Relaxed structures from a DFT study of Zn on Mo's site in free-standing monolayer 2H-MoS2

They can include metastable forms and reference structures, such as a clean host or a free molecule. Learned potentials proposed many of the starting structures, and made any amorphous part.

A slab (Mo35S72Zn, charge +2), relaxed in r2SCAN+rVV10:
108
Lattice="19.0338 0 0 -9.5169 16.4837 0 0 0 19" pbc="T T F"
S -0.001 1.962 7.925
S -7.814 15.497 7.919
S 7.814 15.5 7.927
S 3.156 1.822 7.965
S 6.347 1.838 7.956
S 9.515 1.836 7.959
S 12.684 1.838 7.958
S 15.874 1.822 7.969
S -1.603 4.629 7.957
S 1.599 4.63 7.956
S 4.765 4.576 7.956
S 7.932 4.579 7.959
S 11.098 4.579 7.96
S 14.264 4.576 7.958
S -3.181 7.334 7.959
S -0.002 7.345 7.955
S 3.177 7.335 7.958
S 6.348 7.321 7.958
S 9.515 7.32 7.96
S 12.682 7.321 7.959
S -4.755 10.06 7.958
S -1.586 10.072 7.959
S 1.583 10.073 7.959
S 4.751 10.061 7.959
S 7.933 10.064 7.957
S 11.096 10.064 7.956
S -6.308 12.778 7.954
S -3.156 12.808 7.955
S -0.002 12.817 7.959
S 3.153 12.809 7.956
S 6.304 12.78 7.958
S 9.514 12.835 7.965
S -4.706 15.552 7.954
S -1.575 15.567 7.958
S 1.572 15.567 7.96
S 4.704 15.553 7.958
Zn 9.513 16.482 9.435
Mo 6.363 0.007 9.516
Mo 9.515 0.004 9.519
Mo 12.666 0.007 9.519
Mo 4.755 2.745 9.515
Mo 7.931 2.748 9.518
Mo 11.099 2.748 9.519
Mo 14.275 2.745 9.518
Mo -1.581 2.817 9.515
Mo 1.577 2.816 9.512
Mo -0.002 5.523 9.516
Mo 3.188 5.506 9.516
Mo 6.346 5.493 9.518
Mo 9.515 5.493 9.519
Mo 12.684 5.493 9.519
Mo 15.842 5.507 9.517
Mo -1.589 8.246 9.518
Mo 1.585 8.246 9.518
Mo 4.762 8.237 9.518
Mo 7.93 8.237 9.518
Mo 11.1 8.237 9.518
Mo 14.268 8.237 9.518
Mo -3.17 10.983 9.518
Mo -0.002 10.987 9.519
Mo 3.166 10.983 9.519
Mo 6.34 10.965 9.518
Mo 9.515 10.989 9.516
Mo 12.69 10.965 9.516
Mo -7.868 13.705 9.509
Mo -4.734 13.719 9.514
Mo -1.582 13.733 9.518
Mo 1.578 13.733 9.519
Mo 4.73 13.719 9.518
Mo 7.864 13.705 9.514
Mo -6.289 16.44 9.509
Mo 6.285 16.441 9.515
S 3.152 1.819 11.059
S 6.344 1.837 11.077
S 9.514 1.836 11.079
S 12.685 1.838 11.079
S 15.877 1.82 11.063
S -0.003 1.942 11.078
S -1.602 4.626 11.075
S 1.597 4.625 11.074
S 4.764 4.574 11.077
S 7.931 4.578 11.077
S 11.098 4.579 11.078
S 14.266 4.575 11.079
S -3.181 7.334 11.078
S -0.002 7.343 11.08
S 3.176 7.333 11.077
S 6.348 7.321 11.078
S 9.515 7.321 11.077
S 12.682 7.322 11.079
S -4.756 10.062 11.077
S -1.587 10.072 11.078
S 1.583 10.072 11.078
S 4.752 10.061 11.078
S 7.935 10.066 11.078
S 11.095 10.066 11.077
S -6.313 12.784 11.072
S -3.159 12.81 11.079
S -0.003 12.817 11.078
S 3.154 12.81 11.081
S 6.307 12.783 11.075
S 9.516 12.84 11.06
S -7.838 15.512 11.072
S 7.832 15.51 11.079
S -4.713 15.554 11.072
S -1.578 15.567 11.077
S 1.573 15.567 11.079
S 4.708 15.554 11.076

A slab (Mo35S72Zn, charge +2), relaxed in r2SCAN+rVV10:
108
Lattice="19.0338 0 0 -9.5169 16.4837 0 0 0 19" pbc="T T F"
S -0.002 2.179 7.8
S -7.631 15.39 7.802
S 7.621 15.388 7.793
S 3.18 1.835 8.024
S 15.848 1.836 8.02
S -1.621 4.68 8.036
S 1.616 4.679 8.037
S -6.274 12.738 8.037
S 6.268 12.736 8.034
S 9.515 12.805 8.021
S -4.655 15.542 8.038
S 4.648 15.541 8.033
S 6.362 1.839 8.068
S 9.513 1.835 8.085
S 12.666 1.84 8.065
S 4.775 4.588 8.068
S 7.935 4.58 8.086
S 11.093 4.58 8.085
S 14.253 4.588 8.066
S -3.185 7.348 8.079
S 3.18 7.348 8.079
S 6.347 7.32 8.085
S 9.514 7.315 8.085
S 12.681 7.32 8.085
S -0.003 7.365 8.068
S -4.745 10.049 8.079
S 4.739 10.048 8.078
S 7.927 10.047 8.066
S 11.101 10.047 8.066
S -1.584 10.073 8.086
S 1.578 10.073 8.086
S -3.139 12.796 8.068
S -0.003 12.812 8.086
S 3.132 12.796 8.066
S -1.563 15.561 8.079
S 1.556 15.561 8.078
Zn 9.511 16.48 8.161
Mo -1.585 2.824 9.545
Mo 1.58 2.824 9.548
Mo -7.863 13.697 9.547
Mo 7.857 13.696 9.542
Mo -6.28 16.438 9.548
Mo 6.274 16.438 9.542
Mo 6.371 0.005 9.626
Mo 9.514 0.002 9.646
Mo 12.657 0.005 9.622
Mo 4.753 2.743 9.61
Mo 7.93 2.749 9.642
Mo 11.098 2.749 9.64
Mo 14.275 2.743 9.606
Mo -0.003 5.53 9.605
Mo 3.192 5.513 9.625
Mo 6.347 5.491 9.642
Mo 9.514 5.492 9.647
Mo 12.681 5.491 9.64
Mo 15.837 5.513 9.624
Mo -1.59 8.247 9.643
Mo 1.585 8.247 9.643
Mo 4.76 8.236 9.646
Mo 7.931 8.235 9.641
Mo 11.098 8.235 9.641
Mo 14.268 8.236 9.645
Mo -3.169 10.981 9.643
Mo -0.003 10.986 9.649
Mo 3.163 10.981 9.641
Mo 6.334 10.956 9.623
Mo 9.514 10.989 9.607
Mo 12.694 10.956 9.624
Mo -4.728 13.714 9.605
Mo -1.581 13.731 9.643
Mo 1.576 13.731 9.641
Mo 4.722 13.714 9.601
S 7.928 15.565 10.947
S -0.002 1.835 10.956
S -7.927 15.561 10.958
S 3.124 1.802 11.114
S 15.904 1.801 11.11
S -1.594 4.595 11.15
S 6.327 12.805 11.147
S 9.513 12.871 11.111
S 4.737 15.559 11.147
S 6.33 1.835 11.187
S 9.515 1.836 11.204
S 12.699 1.834 11.184
S 1.588 4.597 11.151
S 4.755 4.562 11.187
S 7.928 4.576 11.204
S 11.101 4.576 11.203
S 14.273 4.561 11.184
S -3.179 7.325 11.2
S -0.003 7.328 11.195
S 3.174 7.326 11.201
S 6.349 7.32 11.204
S 9.514 7.323 11.204
S 12.68 7.319 11.203
S -4.761 10.065 11.2
S -1.589 10.07 11.207
S 1.584 10.071 11.206
S 4.756 10.066 11.2
S 7.939 10.078 11.185
S 11.089 10.078 11.185
S -6.332 12.803 11.15
S -3.171 12.815 11.195
S -0.002 12.818 11.206
S 3.166 12.816 11.193
S -4.741 15.559 11.151
S -1.584 15.567 11.201
S 1.58 15.567 11.199

A slab (Mo35S72Zn, charge +2), relaxed in r2SCAN+rVV10:
108
Lattice="19.0338 0 0 -9.5169 16.4837 0 0 0 19" pbc="T T F"
S 6.331 1.837 7.816
S 9.516 1.839 7.797
S 12.701 1.837 7.815
S 4.757 4.564 7.816
S 7.93 4.578 7.797
S 11.103 4.578 7.797
S 14.276 4.565 7.815
S -3.177 7.328 7.801
S 0 7.33 7.807
S 3.176 7.327 7.801
S 6.351 7.321 7.797
S 9.517 7.326 7.797
S 12.682 7.322 7.797
S -4.759 10.068 7.801
S -1.587 10.072 7.795
S 1.586 10.072 7.795
S 4.758 10.068 7.8
S 7.942 10.08 7.815
S 11.092 10.081 7.815
S -3.169 12.818 7.807
S -0.001 12.82 7.795
S 3.168 12.817 7.806
S 6.329 12.805 7.85
S -1.583 15.57 7.801
S 1.581 15.57 7.8
S 4.738 15.561 7.85
S 3.125 1.804 7.892
S 15.907 1.805 7.888
S -1.591 4.598 7.852
S 1.59 4.596 7.853
S -6.33 12.807 7.853
S 9.517 12.873 7.888
S -4.74 15.562 7.853
S -0.002 1.833 8.05
S 7.923 15.563 8.039
S -7.93 15.566 8.051
Mo 6.374 0.008 9.378
Mo 9.517 0.005 9.355
Mo 12.659 0.008 9.376
Mo 4.755 2.745 9.394
Mo 14.278 2.745 9.392
Mo 7.933 2.751 9.36
Mo 11.1 2.751 9.359
Mo 0 5.532 9.398
Mo 3.194 5.515 9.378
Mo 6.349 5.494 9.36
Mo 9.517 5.494 9.353
Mo 12.684 5.494 9.36
Mo 15.839 5.516 9.377
Mo -1.588 8.249 9.359
Mo 1.587 8.249 9.359
Mo 4.763 8.238 9.355
Mo 7.933 8.237 9.359
Mo 11.1 8.237 9.36
Mo 14.27 8.239 9.356
Mo -3.167 10.983 9.359
Mo 0 10.989 9.352
Mo 3.166 10.983 9.358
Mo 6.337 10.959 9.376
Mo 9.516 10.992 9.392
Mo 12.697 10.959 9.377
Mo -4.726 13.717 9.398
Mo -1.579 13.733 9.359
Mo 1.578 13.733 9.358
Mo 4.725 13.717 9.396
Mo -1.583 2.827 9.456
Mo 1.583 2.826 9.459
Mo -7.86 13.699 9.457
Mo 7.86 13.7 9.452
Mo -6.277 16.44 9.459
Mo 6.278 16.44 9.452
Zn 0.004 0.002 10.836
S 6.365 1.842 10.935
S 9.517 1.837 10.916
S 12.669 1.842 10.934
S 4.778 4.591 10.935
S 7.938 4.582 10.915
S 11.095 4.582 10.915
S 14.255 4.59 10.934
S 6.35 7.323 10.916
S 9.517 7.317 10.915
S 12.683 7.322 10.916
S -3.183 7.351 10.923
S 0 7.368 10.934
S 3.182 7.35 10.923
S 7.93 10.05 10.934
S 11.103 10.05 10.934
S -4.742 10.051 10.923
S -1.581 10.076 10.915
S 1.581 10.076 10.915
S 4.742 10.052 10.922
S -3.136 12.799 10.934
S 0 12.814 10.915
S 3.136 12.799 10.933
S -1.559 15.564 10.923
S 1.56 15.564 10.922
S 3.184 1.838 10.982
S 15.85 1.836 10.977
S -1.62 4.682 10.965
S 1.619 4.682 10.966
S -6.272 12.739 10.966
S 6.272 12.741 10.963
S 9.516 12.808 10.978
S -4.652 15.544 10.967
S 4.653 15.544 10.963
S -0.001 2.184 11.205
S -7.625 15.39 11.205
S 7.63 15.394 11.196

A slab (Mo35S72Zn, charge +2, net moment 2 μB), relaxed in r2SCAN+rVV10:
108
Lattice="19.0338 0 0 -9.5169 16.4837 0 0 0 19" pbc="T T F"
S 6.335 1.833 7.933
S 9.516 1.832 7.936
S 12.697 1.833 7.933
S 0.001 1.991 7.916
S -1.598 4.639 7.931
S 1.598 4.642 7.93
S 4.758 4.569 7.935
S 7.929 4.573 7.937
S 11.104 4.573 7.936
S 14.275 4.57 7.934
S -3.179 7.338 7.933
S 3.177 7.338 7.933
S 6.345 7.317 7.936
S 9.516 7.315 7.936
S 12.687 7.318 7.935
S -0.001 7.352 7.931
S -4.756 10.066 7.933
S -1.587 10.078 7.934
S 1.585 10.078 7.934
S 4.754 10.065 7.933
S 7.929 10.059 7.934
S 11.102 10.06 7.934
S -6.325 12.791 7.932
S -3.164 12.814 7.933
S -0.001 12.822 7.934
S 3.162 12.814 7.932
S 6.323 12.789 7.932
S 9.516 12.81 7.939
S -7.861 15.519 7.924
S 7.862 15.517 7.925
S -4.729 15.553 7.933
S -1.583 15.569 7.935
S 1.581 15.569 7.935
S 4.729 15.553 7.934
S 3.133 1.82 7.951
S 15.898 1.82 7.95
Mo 6.351 0.004 9.49
Mo 9.516 0.003 9.49
Mo 12.681 0.004 9.49
Zn -0.003 0.057 9.524
Mo 4.747 2.74 9.492
Mo 7.927 2.744 9.491
Mo 11.105 2.744 9.49
Mo 14.285 2.739 9.491
Mo -1.575 2.836 9.495
Mo 1.573 2.84 9.495
Mo 0 5.536 9.491
Mo 3.185 5.514 9.491
Mo 6.342 5.488 9.491
Mo 9.516 5.486 9.49
Mo 12.691 5.488 9.49
Mo 15.847 5.513 9.491
Mo 4.762 8.239 9.49
Mo 7.931 8.231 9.49
Mo 11.101 8.232 9.49
Mo 14.27 8.239 9.49
Mo -1.589 8.253 9.49
Mo 1.587 8.253 9.49
Mo -3.172 10.987 9.49
Mo -0.001 10.991 9.49
Mo 3.171 10.987 9.49
Mo 6.337 10.968 9.49
Mo 9.515 10.971 9.491
Mo 12.695 10.97 9.49
Mo -7.904 13.69 9.491
Mo -4.743 13.722 9.49
Mo -1.583 13.736 9.49
Mo 1.582 13.735 9.49
Mo 4.742 13.721 9.49
Mo 7.901 13.689 9.492
Mo -6.317 16.426 9.492
Mo 6.318 16.426 9.492
S 3.135 1.82 11.035
S 6.336 1.833 11.049
S 9.516 1.832 11.045
S 12.696 1.833 11.048
S 15.896 1.82 11.035
S 4.758 4.57 11.048
S 7.929 4.573 11.044
S 11.104 4.573 11.044
S 14.274 4.57 11.047
S -3.179 7.339 11.048
S 3.177 7.339 11.048
S 6.345 7.318 11.045
S 9.517 7.315 11.044
S 12.687 7.318 11.045
S -4.756 10.066 11.047
S -1.587 10.079 11.046
S 1.585 10.079 11.046
S 4.753 10.065 11.047
S 7.929 10.059 11.047
S 11.102 10.06 11.046
S -6.324 12.79 11.048
S -3.163 12.814 11.047
S -0.001 12.821 11.045
S 3.162 12.814 11.047
S 6.321 12.788 11.049
S 9.516 12.809 11.043
S -4.727 15.552 11.048
S -1.583 15.569 11.045
S 1.581 15.569 11.044
S 4.727 15.553 11.047
S 0 2.002 11.084
S -1.6 4.643 11.053
S 1.598 4.645 11.054
S -0.001 7.354 11.051
S -7.854 15.515 11.067
S 7.855 15.513 11.068

A slab (Mo35S72Zn, charge +2, net moment 4 μB), relaxed in r2SCAN+rVV10:
108
Lattice="19.0338 0 0 -9.5169 16.4837 0 0 0 19" pbc="T T F"
S 6.356 1.837 7.947
S 9.528 1.832 7.947
S 12.708 1.829 7.945
S 0.035 1.964 7.933
S -1.584 4.627 7.941
S 1.608 4.642 7.934
S 4.772 4.589 7.945
S 7.942 4.577 7.948
S 11.115 4.571 7.948
S 14.286 4.563 7.945
S -3.177 7.333 7.947
S 3.176 7.343 7.944
S 6.35 7.322 7.947
S 9.524 7.316 7.948
S 12.693 7.316 7.946
S -0.002 7.351 7.944
S -4.764 10.072 7.947
S -1.595 10.081 7.946
S 1.576 10.078 7.946
S 4.746 10.06 7.944
S 7.928 10.055 7.944
S 11.103 10.06 7.946
S -6.338 12.814 7.934
S -3.178 12.823 7.949
S -0.012 12.824 7.946
S 3.149 12.809 7.944
S 6.3 12.769 7.933
S 4.716 15.541 7.94
S 7.831 15.47 7.93
S -4.75 15.566 7.934
S -1.588 15.573 7.947
S 1.577 15.567 7.947
S 3.184 1.849 7.951
S 15.913 1.802 7.963
S 9.507 12.802 7.95
S -7.938 15.572 7.985
Mo 3.228 0.012 9.501
Mo 6.345 0.004 9.502
Mo 9.516 0.004 9.502
Mo 12.68 -0.002 9.501
Zn 18.938 0.054 9.498
Mo 7.943 2.748 9.502
Mo 11.117 2.741 9.502
Mo 14.299 2.733 9.501
Mo -1.544 2.823 9.502
Mo 1.628 2.842 9.502
Mo 4.776 2.761 9.502
Mo -3.176 5.502 9.502
Mo 0.008 5.53 9.502
Mo 3.19 5.523 9.502
Mo 6.355 5.495 9.502
Mo 9.529 5.487 9.502
Mo 12.702 5.485 9.502
Mo 4.761 8.24 9.502
Mo 7.935 8.232 9.502
Mo 11.108 8.23 9.502
Mo 14.271 8.24 9.502
Mo -1.591 8.254 9.502
Mo 1.585 8.253 9.502
Mo -3.181 10.991 9.502
Mo -0.009 10.994 9.502
Mo 3.162 10.984 9.502
Mo 6.328 10.959 9.501
Mo 9.513 10.966 9.501
Mo 12.685 10.987 9.501
Mo -4.765 13.74 9.501
Mo -1.593 13.743 9.502
Mo 1.573 13.734 9.502
Mo 4.731 13.711 9.501
Mo 7.869 13.652 9.5
Mo 11.12 13.682 9.501
Mo 6.299 16.408 9.5
S 15.913 1.801 11.039
S -7.939 15.573 11.015
S 3.183 1.849 11.052
S 6.356 1.837 11.057
S 9.528 1.832 11.057
S 12.708 1.829 11.058
S 0.035 1.964 11.07
S -1.584 4.627 11.063
S 1.608 4.642 11.07
S 4.772 4.589 11.059
S 7.942 4.577 11.056
S 11.115 4.571 11.055
S 14.286 4.563 11.058
S -3.177 7.333 11.057
S 3.177 7.343 11.06
S 6.35 7.322 11.056
S 9.524 7.317 11.056
S 12.693 7.316 11.057
S -0.002 7.35 11.06
S -4.765 10.072 11.056
S -1.595 10.081 11.058
S 1.577 10.078 11.058
S 4.746 10.061 11.059
S 7.928 10.056 11.058
S 11.103 10.061 11.056
S -6.339 12.814 11.069
S -3.178 12.824 11.055
S -0.012 12.824 11.057
S 3.15 12.81 11.059
S 6.3 12.769 11.068
S 9.507 12.802 11.051
S 4.717 15.541 11.062
S 7.834 15.472 11.068
S -4.75 15.565 11.069
S -1.588 15.573 11.056
S 1.577 15.567 11.056

A slab (Mo35S72Zn, net moment 2 μB), relaxed in r2SCAN+rVV10:
108
Lattice="19.0338 0 0 -9.5169 16.4837 0 0 0 19" pbc="T T F"
S 6.348 1.834 7.943
S 9.522 1.83 7.945
S 12.701 1.829 7.947
S 0.015 1.96 7.934
S -1.591 4.628 7.945
S 1.603 4.638 7.936
S 4.764 4.582 7.941
S 7.936 4.575 7.943
S 11.108 4.572 7.946
S 14.28 4.564 7.946
S -3.178 7.334 7.944
S -0.003 7.35 7.939
S 3.174 7.341 7.939
S 6.347 7.322 7.942
S 9.519 7.318 7.943
S 12.689 7.317 7.944
S -4.758 10.066 7.942
S -1.59 10.076 7.941
S 1.577 10.076 7.941
S 4.743 10.059 7.939
S 7.927 10.061 7.942
S 11.1 10.064 7.943
S -6.327 12.798 7.942
S -3.167 12.814 7.941
S -0.008 12.818 7.942
S 3.147 12.806 7.941
S 6.297 12.77 7.936
S -7.873 15.53 7.926
S 4.709 15.541 7.946
S 7.821 15.484 7.931
S -4.733 15.559 7.941
S -1.582 15.566 7.942
S 1.574 15.563 7.945
S 3.166 1.829 7.955
S 15.905 1.803 7.968
S 9.513 12.822 7.954
Mo 6.357 -0.001 9.499
Mo 9.514 -0.001 9.502
Zn 19.013 0.007 9.497
Mo 7.936 2.745 9.5
Mo 11.11 2.742 9.503
Mo 14.291 2.734 9.505
Mo -1.548 2.821 9.505
Mo 1.605 2.834 9.502
Mo 4.763 2.752 9.499
Mo -3.181 5.507 9.503
Mo 0.004 5.533 9.501
Mo 3.186 5.522 9.499
Mo 6.349 5.493 9.499
Mo 9.521 5.489 9.5
Mo 12.695 5.486 9.502
Mo 4.756 8.239 9.499
Mo 7.932 8.234 9.499
Mo 11.104 8.233 9.5
Mo 14.272 8.24 9.501
Mo -1.59 8.252 9.5
Mo 1.584 8.252 9.499
Mo -3.173 10.986 9.5
Mo -0.007 10.99 9.5
Mo 3.159 10.981 9.5
Mo 6.325 10.958 9.5
Mo 9.512 10.978 9.499
Mo 12.693 10.974 9.499
Mo -7.897 13.705 9.498
Mo -4.746 13.726 9.499
Mo -1.587 13.733 9.5
Mo 1.573 13.729 9.502
Mo 4.724 13.708 9.503
Mo 7.862 13.672 9.501
Mo 6.297 16.408 9.503
Mo -6.303 16.465 9.499
Mo 3.154 16.48 9.504
S 3.168 1.828 11.045
S 15.905 1.803 11.042
S 9.514 12.822 11.045
S 6.347 1.834 11.056
S 9.52 1.831 11.058
S 12.699 1.829 11.061
S 0.016 1.964 11.074
S -1.59 4.632 11.061
S 1.605 4.64 11.065
S 4.765 4.582 11.056
S 7.935 4.576 11.056
S 11.107 4.574 11.057
S 14.279 4.566 11.06
S -3.177 7.336 11.059
S 3.175 7.341 11.059
S 6.347 7.321 11.055
S 9.518 7.319 11.056
S 12.689 7.319 11.058
S -0.002 7.351 11.061
S -4.758 10.067 11.058
S -1.591 10.077 11.059
S 1.577 10.075 11.059
S 4.744 10.058 11.06
S 7.928 10.061 11.057
S 11.1 10.065 11.056
S -6.328 12.799 11.056
S -3.168 12.814 11.058
S -0.009 12.817 11.06
S 3.146 12.804 11.063
S 6.298 12.769 11.066
S -7.874 15.533 11.07
S 4.709 15.54 11.062
S 7.826 15.485 11.07
S -4.733 15.559 11.057
S -1.584 15.565 11.059
S 1.572 15.562 11.06

A slab (Mo35S72Zn), relaxed in r2SCAN+rVV10:
108
Lattice="19.0338 0 0 -9.5169 16.4837 0 0 0 19" pbc="T T F"
S 3.169 1.837 7.947
S 6.352 1.831 7.944
S 9.52 1.83 7.948
S 12.699 1.83 7.947
S -0.015 1.97 7.924
S -1.595 4.649 7.936
S 1.599 4.618 7.949
S 4.766 4.577 7.947
S 7.935 4.576 7.947
S 11.107 4.574 7.948
S 14.279 4.566 7.946
S -3.179 7.341 7.947
S 3.174 7.335 7.944
S 6.347 7.321 7.946
S 9.518 7.319 7.947
S 12.689 7.32 7.947
S 0 7.352 7.943
S -4.757 10.07 7.946
S -1.59 10.079 7.946
S 1.578 10.074 7.946
S 4.748 10.061 7.944
S 7.933 10.064 7.947
S 11.104 10.063 7.944
S -6.33 12.798 7.948
S -3.168 12.815 7.945
S -0.01 12.816 7.946
S 3.145 12.802 7.943
S 6.31 12.783 7.948
S 9.506 12.82 7.949
S -7.886 15.539 7.948
S 4.686 15.534 7.937
S 7.79 15.499 7.92
S -4.734 15.562 7.948
S -1.585 15.563 7.946
S 1.566 15.561 7.947
S 15.911 1.797 7.976
Mo 6.358 0.001 9.504
Zn 18.954 0.028 9.499
Mo 4.767 2.742 9.502
Mo 7.935 2.746 9.504
Mo 11.108 2.742 9.504
Mo 14.29 2.736 9.503
Mo 1.622 2.797 9.501
Mo -1.537 2.853 9.502
Mo -3.183 5.514 9.503
Mo -0.002 5.534 9.503
Mo 3.183 5.513 9.503
Mo 6.349 5.493 9.503
Mo 9.52 5.49 9.504
Mo 12.694 5.488 9.504
Mo 4.758 8.238 9.503
Mo 7.932 8.234 9.503
Mo 11.103 8.235 9.504
Mo 14.271 8.244 9.504
Mo -1.589 8.254 9.505
Mo 1.586 8.25 9.504
Mo -3.173 10.989 9.505
Mo -0.006 10.989 9.505
Mo 3.161 10.979 9.504
Mo 6.33 10.965 9.503
Mo 9.523 10.981 9.502
Mo 12.691 10.973 9.504
Mo -7.904 13.727 9.501
Mo -4.744 13.725 9.503
Mo -1.589 13.732 9.505
Mo 1.57 13.727 9.505
Mo 4.718 13.712 9.503
Mo 7.896 13.675 9.5
Mo 6.269 16.385 9.501
Mo -6.324 16.467 9.501
Mo -0.007 16.482 9.505
Mo 3.146 16.478 9.504
S 15.912 1.796 11.027
S 3.168 1.836 11.055
S 6.351 1.831 11.062
S 9.52 1.831 11.061
S 12.7 1.831 11.06
S -0.014 1.971 11.077
S -1.594 4.648 11.068
S 1.599 4.617 11.056
S 4.765 4.576 11.058
S 7.935 4.577 11.06
S 11.107 4.574 11.059
S 14.279 4.566 11.06
S -3.179 7.34 11.061
S 3.175 7.334 11.063
S 6.347 7.321 11.06
S 9.518 7.32 11.06
S 12.688 7.319 11.06
S 0 7.35 11.065
S -4.759 10.07 11.063
S -1.591 10.078 11.064
S 1.579 10.073 11.064
S 4.749 10.061 11.063
S 7.934 10.065 11.058
S 11.103 10.064 11.062
S -6.331 12.799 11.057
S -3.169 12.815 11.065
S -0.01 12.816 11.065
S 3.147 12.802 11.065
S 6.312 12.784 11.056
S 9.506 12.821 11.053
S -7.886 15.54 11.052
S 4.689 15.534 11.068
S 7.792 15.5 11.08
S -4.736 15.563 11.057
S -1.586 15.565 11.063
S 1.567 15.562 11.062

A slab (Mo35S72Zn, net moment 4 μB), relaxed in r2SCAN+rVV10:
108
Lattice="19.0338 0 0 -9.5169 16.4837 0 0 0 19" pbc="T T F"
S 6.356 1.835 7.946
S 9.521 1.832 7.945
S 12.689 1.829 7.945
S -1.587 4.612 7.934
S 1.595 4.624 7.932
S 4.768 4.586 7.945
S 7.937 4.58 7.946
S 11.106 4.578 7.946
S 14.276 4.576 7.946
S -3.176 7.331 7.944
S -0.003 7.34 7.944
S 3.173 7.334 7.943
S 6.348 7.327 7.945
S 9.519 7.325 7.946
S 12.689 7.323 7.945
S -4.757 10.067 7.944
S -1.59 10.072 7.943
S 1.577 10.071 7.943
S 4.745 10.061 7.943
S 7.929 10.068 7.945
S 11.102 10.071 7.946
S -6.318 12.804 7.931
S -3.164 12.812 7.945
S -0.007 12.814 7.943
S 3.147 12.806 7.942
S 6.299 12.781 7.938
S 4.707 15.546 7.939
S 7.826 15.498 7.924
S -4.721 15.553 7.929
S -1.58 15.565 7.944
S 1.57 15.561 7.943
S 3.18 1.839 7.957
S 15.873 1.815 7.96
S 0.025 1.897 7.959
S 9.507 12.829 7.959
S -7.886 15.562 7.978
Mo 9.514 -0.001 9.502
Mo 7.939 2.748 9.502
Mo 11.105 2.746 9.502
Mo 14.276 2.743 9.502
Mo -1.593 2.813 9.502
Mo 1.617 2.832 9.502
Mo 4.774 2.756 9.502
Mo -3.174 5.505 9.502
Mo 0.002 5.515 9.502
Mo 3.181 5.512 9.502
Mo 6.351 5.498 9.502
Mo 9.522 5.494 9.502
Mo 12.691 5.493 9.502
Mo -1.591 8.247 9.502
Mo 1.584 8.247 9.502
Mo 4.757 8.239 9.502
Mo 7.932 8.24 9.502
Mo 11.105 8.24 9.502
Mo 14.273 8.24 9.502
Mo -6.338 10.982 9.502
Mo -3.172 10.983 9.502
Mo -0.007 10.986 9.502
Mo 3.158 10.979 9.502
Mo 6.326 10.967 9.502
Mo 9.514 10.984 9.502
Mo -7.88 13.686 9.501
Mo -4.745 13.729 9.502
Mo -1.584 13.733 9.502
Mo 1.571 13.729 9.502
Mo 4.724 13.715 9.502
Mo 7.86 13.684 9.501
Mo 6.273 16.444 9.501
Mo -6.256 16.472 9.502
Mo -3.157 16.481 9.502
Mo 3.147 16.476 9.502
Zn 9.447 16.469 9.496
S 3.181 1.839 11.047
S 15.873 1.815 11.043
S 0.025 1.897 11.045
S 9.507 12.83 11.044
S -7.889 15.563 11.023
S 6.356 1.835 11.058
S 9.521 1.832 11.058
S 12.689 1.829 11.058
S -1.587 4.612 11.069
S 1.595 4.624 11.072
S 4.768 4.586 11.059
S 7.937 4.58 11.058
S 11.106 4.578 11.057
S 14.276 4.576 11.057
S -3.176 7.331 11.059
S -0.003 7.341 11.06
S 3.173 7.335 11.06
S 6.348 7.327 11.059
S 9.519 7.325 11.058
S 12.689 7.323 11.059
S -4.757 10.067 11.059
S -1.59 10.072 11.061
S 1.577 10.071 11.061
S 4.745 10.062 11.061
S 7.929 10.068 11.059
S 11.102 10.071 11.057
S -6.319 12.804 11.072
S -3.164 12.812 11.059
S -0.007 12.814 11.061
S 3.147 12.806 11.061
S 6.3 12.782 11.065
S 4.708 15.546 11.064
S 7.828 15.5 11.076
S -4.721 15.552 11.074
S -1.58 15.565 11.06
S 1.57 15.561 11.06
